Relaxed surfaces of Al4Pd4Ga (R-3m)

Miller indices refer to the conventional cell with roughly a = 4.3 Å, c = 104.0 Å. A slab's termination, or an adsorbate's site, needn't be the most stable one. Unless it was free, the lattice is the bulk crystal's, which may come from another functional.

A (0001) slab with O added as an adsorbate (48 Al, 12 Ga, 1 O and 48 Pd atoms), relaxed in RPBE with the first 54 atoms held:
109
Lattice="0 7.5096 0 -6.5035 3.7548 0 0 0 48.0132" pbc="T T F"
Ga 0 0 5.902
Ga -2.168 3.755 5.902
Ga -4.336 7.51 5.902
Pd -4.336 2.503 6.907
Pd 0 2.503 6.907
Pd -2.168 6.258 6.907
Al -2.168 1.252 7.666
Al -4.336 5.006 7.666
Al 0 5.006 7.666
Pd 0 0 8.717
Pd -2.168 3.755 8.717
Pd -4.336 7.51 8.717
Al -4.336 2.503 9.531
Al 0 2.503 9.531
Al -2.168 6.258 9.531
Pd -2.168 1.252 10.449
Pd -4.336 5.006 10.449
Pd 0 5.006 10.449
Al 0 0 11.364
Al -2.168 3.755 11.364
Al -4.336 7.51 11.364
Pd -4.336 2.503 12.281
Pd 0 2.503 12.281
Pd -2.168 6.258 12.281
Al -2.168 1.252 13.124
Al -4.336 5.006 13.124
Al 0 5.006 13.124
Pd 0 0 14.074
Pd -2.168 3.755 14.074
Pd -4.336 7.51 14.074
Al -4.336 2.503 15.014
Al 0 2.503 15.014
Al -2.168 6.258 15.014
Pd -2.168 1.252 15.765
Pd -4.336 5.006 15.765
Pd 0 5.006 15.765
Ga 0 0 16.814
Ga -2.168 3.755 16.814
Ga -4.336 7.51 16.814
Al -2.168 1.252 18.328
Al -4.336 5.006 18.328
Al 0 5.006 18.328
Pd 0 0 19.368
Pd -2.168 3.755 19.368
Pd -4.336 7.51 19.368
Al -4.336 2.503 20.2
Al 0 2.503 20.2
Al -2.168 6.258 20.2
Pd -2.168 1.252 20.97
Pd -4.336 5.006 20.97
Pd 0 5.006 20.97
Al 0 0 22.003
Al -2.168 3.755 22.003
Al -4.336 7.51 22.003
Al -2.158 1.255 23.52
Al -4.328 5.01 23.518
Al -6.496 8.765 23.518
Pd -6.492 3.759 24.545
Pd -2.155 3.759 24.545
Pd -4.325 7.516 24.545
Al -4.324 2.509 25.324
Al -6.491 6.262 25.323
Al -2.155 6.264 25.324
Pd -2.155 1.258 26.149
Pd -4.322 5.012 26.146
Pd -6.49 8.767 26.15
Al -6.484 3.763 27.192
Al -2.152 3.762 27.188
Al -4.317 7.512 27.188
Ga -2.129 1.251 28.705
Ga -4.308 5.008 28.707
Ga -6.472 8.768 28.708
Pd -4.303 7.511 29.749
Pd -6.459 3.754 29.761
Pd -2.135 3.766 29.751
Al -4.293 2.509 30.497
Al -6.466 6.269 30.487
Al -2.136 6.263 30.49
Pd -2.11 1.249 31.429
Pd -4.323 5.002 31.467
Pd -6.457 8.796 31.459
Al -2.127 3.755 32.366
Al -4.288 7.525 32.374
Al -6.47 3.767 32.467
Pd -4.294 2.518 33.228
Pd -6.451 6.297 33.216
Pd -2.142 6.252 33.213
Al -2.074 1.228 34.147
Al -4.335 4.994 34.216
Al -6.463 8.799 34.169
Pd -2.138 3.729 34.999
Pd -4.268 7.521 35.012
Pd -6.446 3.724 35.294
Al -2.149 6.213 35.94
Al -6.441 6.266 35.936
Al -4.259 2.482 35.989
Pd -2.104 8.717 36.821
Pd -6.413 8.768 36.837
Pd -4.35 4.939 36.942
Al -2.124 3.73 37.646
Al -4.254 7.459 37.725
Al -6.377 3.844 38.3
Pd -2.149 6.171 38.524
Pd -6.449 6.536 38.51
Pd -4.173 2.451 38.673
Ga -6.415 8.851 39.616
Ga -2.3 8.532 39.667
O -0.378 1.05 39.797
Ga -3.558 4.609 40.114

A (0001) slab with O added as an adsorbate (48 Al, 12 Ga, 1 O and 48 Pd atoms), relaxed in RPBE with the first 54 atoms held:
109
Lattice="0 7.5096 0 -6.5035 3.7548 0 0 0 48.0132" pbc="T T F"
Ga 0 0 5.902
Ga -2.168 3.755 5.902
Ga -4.336 7.51 5.902
Pd -4.336 2.503 6.907
Pd 0 2.503 6.907
Pd -2.168 6.258 6.907
Al -2.168 1.252 7.666
Al -4.336 5.006 7.666
Al 0 5.006 7.666
Pd 0 0 8.717
Pd -2.168 3.755 8.717
Pd -4.336 7.51 8.717
Al -4.336 2.503 9.531
Al 0 2.503 9.531
Al -2.168 6.258 9.531
Pd -2.168 1.252 10.449
Pd -4.336 5.006 10.449
Pd 0 5.006 10.449
Al 0 0 11.364
Al -2.168 3.755 11.364
Al -4.336 7.51 11.364
Pd -4.336 2.503 12.281
Pd 0 2.503 12.281
Pd -2.168 6.258 12.281
Al -2.168 1.252 13.124
Al -4.336 5.006 13.124
Al 0 5.006 13.124
Pd 0 0 14.074
Pd -2.168 3.755 14.074
Pd -4.336 7.51 14.074
Al -4.336 2.503 15.014
Al 0 2.503 15.014
Al -2.168 6.258 15.014
Pd -2.168 1.252 15.765
Pd -4.336 5.006 15.765
Pd 0 5.006 15.765
Ga 0 0 16.814
Ga -2.168 3.755 16.814
Ga -4.336 7.51 16.814
Al -2.168 1.252 18.328
Al -4.336 5.006 18.328
Al 0 5.006 18.328
Pd 0 0 19.368
Pd -2.168 3.755 19.368
Pd -4.336 7.51 19.368
Al -4.336 2.503 20.2
Al 0 2.503 20.2
Al -2.168 6.258 20.2
Pd -2.168 1.252 20.97
Pd -4.336 5.006 20.97
Pd 0 5.006 20.97
Al 0 0 22.003
Al -2.168 3.755 22.003
Al -4.336 7.51 22.003
Al -2.153 1.259 23.517
Al -4.325 5.013 23.518
Al -6.49 8.77 23.517
Pd -6.485 3.765 24.544
Pd -2.148 3.765 24.544
Pd -4.317 7.521 24.544
Al -4.315 2.515 25.323
Al -6.483 6.27 25.323
Al -2.146 6.27 25.323
Pd -2.146 1.264 26.146
Pd -4.313 5.019 26.143
Pd -6.482 8.773 26.146
Al -6.474 3.772 27.188
Al -2.14 3.772 27.188
Al -4.307 7.525 27.188
Ga -2.119 1.28 28.706
Ga -4.291 5.032 28.701
Ga -6.454 8.789 28.706
Pd -6.455 3.783 29.749
Pd -2.107 3.784 29.75
Pd -4.28 7.548 29.75
Al -4.272 2.536 30.501
Al -6.443 6.296 30.501
Al -2.106 6.294 30.502
Pd -4.278 5.04 31.418
Pd -2.09 1.287 31.462
Pd -6.434 8.81 31.462
Al -6.407 3.811 32.415
Al -2.091 3.81 32.38
Al -4.249 7.548 32.38
Pd -4.234 2.548 33.243
Pd -6.414 6.324 33.243
Pd -2.044 6.329 33.24
Al -4.248 5.057 34.116
Al -2.057 1.302 34.185
Al -6.404 8.832 34.185
Pd -2.075 3.814 35.042
Pd -4.237 7.56 35.042
Pd -6.387 3.822 35.136
Al -4.229 2.535 35.982
Al -6.422 6.335 35.982
Al -2.078 6.31 35.963
Pd -4.258 5.051 36.755
Pd -2.042 1.248 36.872
Pd -6.444 8.872 36.872
Al -2.091 3.795 37.747
Al -4.262 7.556 37.747
Al -6.383 3.824 38.029
Pd -4.171 2.439 38.563
Pd -2.081 6.308 38.604
Pd -6.477 6.433 38.563
Ga -4.053 5.17 39.584
O -5.678 4.231 39.692
Ga -2.15 1.28 39.753
Ga -6.47 8.763 39.753

A (0001) slab with O added as an adsorbate (48 Al, 12 Ga, 1 O and 48 Pd atoms), relaxed in RPBE with the first 54 atoms held:
109
Lattice="0 7.5096 0 -6.5035 3.7548 0 0 0 48.0132" pbc="T T F"
Ga 0 0 5.902
Ga -2.168 3.755 5.902
Ga -4.336 7.51 5.902
Pd -4.336 2.503 6.907
Pd 0 2.503 6.907
Pd -2.168 6.258 6.907
Al -2.168 1.252 7.666
Al -4.336 5.006 7.666
Al 0 5.006 7.666
Pd 0 0 8.717
Pd -2.168 3.755 8.717
Pd -4.336 7.51 8.717
Al -4.336 2.503 9.531
Al 0 2.503 9.531
Al -2.168 6.258 9.531
Pd -2.168 1.252 10.449
Pd -4.336 5.006 10.449
Pd 0 5.006 10.449
Al 0 0 11.364
Al -2.168 3.755 11.364
Al -4.336 7.51 11.364
Pd -4.336 2.503 12.281
Pd 0 2.503 12.281
Pd -2.168 6.258 12.281
Al -2.168 1.252 13.124
Al -4.336 5.006 13.124
Al 0 5.006 13.124
Pd 0 0 14.074
Pd -2.168 3.755 14.074
Pd -4.336 7.51 14.074
Al -4.336 2.503 15.014
Al 0 2.503 15.014
Al -2.168 6.258 15.014
Pd -2.168 1.252 15.765
Pd -4.336 5.006 15.765
Pd 0 5.006 15.765
Ga 0 0 16.814
Ga -2.168 3.755 16.814
Ga -4.336 7.51 16.814
Al -2.168 1.252 18.328
Al -4.336 5.006 18.328
Al 0 5.006 18.328
Pd 0 0 19.368
Pd -2.168 3.755 19.368
Pd -4.336 7.51 19.368
Al -4.336 2.503 20.2
Al 0 2.503 20.2
Al -2.168 6.258 20.2
Pd -2.168 1.252 20.97
Pd -4.336 5.006 20.97
Pd 0 5.006 20.97
Al 0 0 22.003
Al -2.168 3.755 22.003
Al -4.336 7.51 22.003
Al -2.166 1.251 23.513
Al -4.337 5.005 23.513
Al 0 5.008 23.513
Pd 0 0 24.54
Pd -2.168 3.755 24.539
Pd -4.336 7.51 24.539
Al -4.336 2.503 25.316
Al 0 2.503 25.316
Al -2.167 6.258 25.316
Pd -2.168 1.251 26.136
Pd -4.336 5.006 26.136
Pd 0 5.007 26.136
Al 0 0 27.178
Al -2.168 3.755 27.177
Al -4.336 7.51 27.177
Ga -2.166 1.251 28.694
Ga -4.337 5.006 28.694
Ga 0 5.008 28.694
Pd 0 0 29.734
Pd -2.168 3.755 29.733
Pd -4.336 7.51 29.733
Al -4.334 2.502 30.49
Al 0 2.505 30.49
Al -2.17 6.257 30.49
Pd -2.164 1.249 31.432
Pd -4.34 5.004 31.432
Pd 0 5.011 31.432
Al 0 0 32.383
Al -2.168 3.755 32.362
Al -4.336 7.51 32.362
Pd -4.343 2.507 33.235
Pd 0 2.495 33.235
Pd -2.161 6.262 33.235
Al -2.162 1.248 34.145
Al -4.341 5.003 34.145
Al 0 5.013 34.145
Pd -2.168 3.755 35.019
Pd -4.336 7.51 35.019
Pd 0 0 35.081
Al -4.313 2.49 35.974
Al 0 2.529 35.974
Al -2.19 6.245 35.974
Pd -2.098 1.211 36.811
Pd -4.406 4.966 36.811
Pd 0 5.087 36.811
Al -2.168 3.755 37.72
Al -4.336 7.51 37.72
Al 0 0 37.852
Pd -4.164 2.404 38.572
Pd 0 2.702 38.572
Pd -2.34 6.159 38.572
O 0 0 39.692
Ga -2.011 1.161 39.704
Ga -4.492 4.916 39.704
Ga 0 5.187 39.704

A (0001) slab (48 Al, 12 Ga and 48 Pd atoms), relaxed in RPBE with the first 54 atoms held:
108
Lattice="0 7.5096 0 -6.5035 3.7548 0 0 0 48.0132" pbc="T T F"
Ga 0 0 5.902
Ga -2.168 3.755 5.902
Ga -4.336 7.51 5.902
Pd -4.336 2.503 6.907
Pd 0 2.503 6.907
Pd -2.168 6.258 6.907
Al -2.168 1.252 7.666
Al -4.336 5.006 7.666
Al 0 5.006 7.666
Pd 0 0 8.717
Pd -2.168 3.755 8.717
Pd -4.336 7.51 8.717
Al -4.336 2.503 9.531
Al 0 2.503 9.531
Al -2.168 6.258 9.531
Pd -2.168 1.252 10.449
Pd -4.336 5.006 10.449
Pd 0 5.006 10.449
Al 0 0 11.364
Al -2.168 3.755 11.364
Al -4.336 7.51 11.364
Pd -4.336 2.503 12.281
Pd 0 2.503 12.281
Pd -2.168 6.258 12.281
Al -2.168 1.252 13.124
Al -4.336 5.006 13.124
Al 0 5.006 13.124
Pd 0 0 14.074
Pd -2.168 3.755 14.074
Pd -4.336 7.51 14.074
Al -4.336 2.503 15.014
Al 0 2.503 15.014
Al -2.168 6.258 15.014
Pd -2.168 1.252 15.765
Pd -4.336 5.006 15.765
Pd 0 5.006 15.765
Ga 0 0 16.814
Ga -2.168 3.755 16.814
Ga -4.336 7.51 16.814
Al -2.168 1.252 18.328
Al -4.336 5.006 18.328
Al 0 5.006 18.328
Pd 0 0 19.368
Pd -2.168 3.755 19.368
Pd -4.336 7.51 19.368
Al -4.336 2.503 20.2
Al 0 2.503 20.2
Al -2.168 6.258 20.2
Pd -2.168 1.252 20.97
Pd -4.336 5.006 20.97
Pd 0 5.006 20.97
Al 0 0 22.003
Al -2.168 3.755 22.003
Al -4.336 7.51 22.003
Al -2.163 1.259 23.517
Al -4.331 5.014 23.516
Al -6.499 8.769 23.517
Pd -6.498 3.765 24.544
Pd -2.161 3.765 24.544
Pd -4.329 7.52 24.544
Al -4.329 2.514 25.32
Al -6.497 6.269 25.32
Al -2.161 6.269 25.321
Pd -2.161 1.263 26.142
Pd -4.329 5.018 26.141
Pd -6.497 8.773 26.142
Al -6.494 3.77 27.186
Al -2.159 3.77 27.186
Al -4.327 7.524 27.186
Ga -2.152 1.276 28.699
Ga -4.321 5.031 28.698
Ga -6.488 8.786 28.698
Pd -6.485 3.783 29.752
Pd -2.151 3.784 29.752
Pd -4.318 7.537 29.752
Al -4.317 2.532 30.495
Al -6.485 6.288 30.494
Al -2.149 6.287 30.496
Pd -2.148 1.282 31.444
Pd -4.316 5.037 31.446
Pd -6.483 8.792 31.444
Al -6.48 3.789 32.395
Al -2.144 3.789 32.394
Al -4.312 7.544 32.395
Pd -4.309 2.54 33.218
Pd -6.477 6.294 33.216
Pd -2.142 6.294 33.218
Al -2.14 1.289 34.141
Al -4.31 5.044 34.141
Al -6.476 8.799 34.141
Pd -6.474 3.795 35.08
Pd -2.138 3.796 35.074
Pd -4.305 7.551 35.076
Al -4.306 2.544 35.984
Al -6.474 6.299 35.983
Al -2.139 6.298 35.984
Pd -2.138 1.293 36.786
Pd -4.306 5.048 36.787
Pd -6.474 8.802 36.787
Al -6.472 3.795 37.869
Al -2.137 3.796 37.865
Al -4.304 7.551 37.867
Pd -4.302 2.544 38.611
Pd -6.473 6.3 38.61
Pd -2.136 6.299 38.612
Ga -2.132 1.293 39.571
Ga -4.303 5.048 39.573
Ga -6.47 8.804 39.572
